Relaxed crystal structures

RbPCl6 (R-3m), relaxed in r2SCAN+rVV10:
{"group": "R-3m", "cell": {"a": 6.536, "c": 17.549}, "sites": [["Rb", "3a", 0, 0, 0], ["P", "3b", 0, 0, 0.5], ["Cl", "18h", 0.1555, 0.8445, 0.4293]]}

Be4BP (I41/amd), relaxed in r2SCAN+rVV10:
{"group": "I4_1/amd", "origin": 1, "cell": {"a": 4.91, "c": 9.535}, "sites": [["B", "4a", 0, 0, 0], ["P", "4b", 0, 0, 0.5], ["Be", "16f", 0.211, 0.25, 0.125]]}

Be6As3P (P42/nmc), relaxed in r2SCAN+rVV10:
{"group": "P4_2/nmc", "origin": 1, "cell": {"a": 7.377, "c": 10.528}, "sites": [["Be", "8g", 0, 0.234, 0.1267], ["Be", "8g", 0, 0.2575, 0.3818], ["Be", "8g", 0, 0.2461, 0.6313], ["P", "4c", 0, 0, 0.2572], ["As", "4d", 0, 0.5, 0.2479], ["As", "8f", 0.2458, 0.2458, 0]]}

Be7BP3 (R3m), relaxed in r2SCAN+rVV10:
{"group": "R3m", "cell": {"a": 6.947, "c": 8.771}, "sites": [["B", "3a", 0, 0, 0], ["P", "9b", 0.1714, 0.8286, 0.3136], ["Be", "3a", 0, 0, 0.2292], ["Be", "9b", 0.1532, 0.8468, 0.0613], ["Be", "9b", 0.8556, 0.1444, 0.8986]]}

Be3P2 (P-4m2), relaxed in r2SCAN+rVV10:
{"group": "P-4m2", "cell": {"a": 3.554, "c": 5.155}, "sites": [["Be", "1a", 0, 0, 0], ["Be", "1b", 0.5, 0.5, 0], ["Be", "1c", 0.5, 0.5, 0.5], ["P", "2g", 0, 0.5, 0.2496]]}
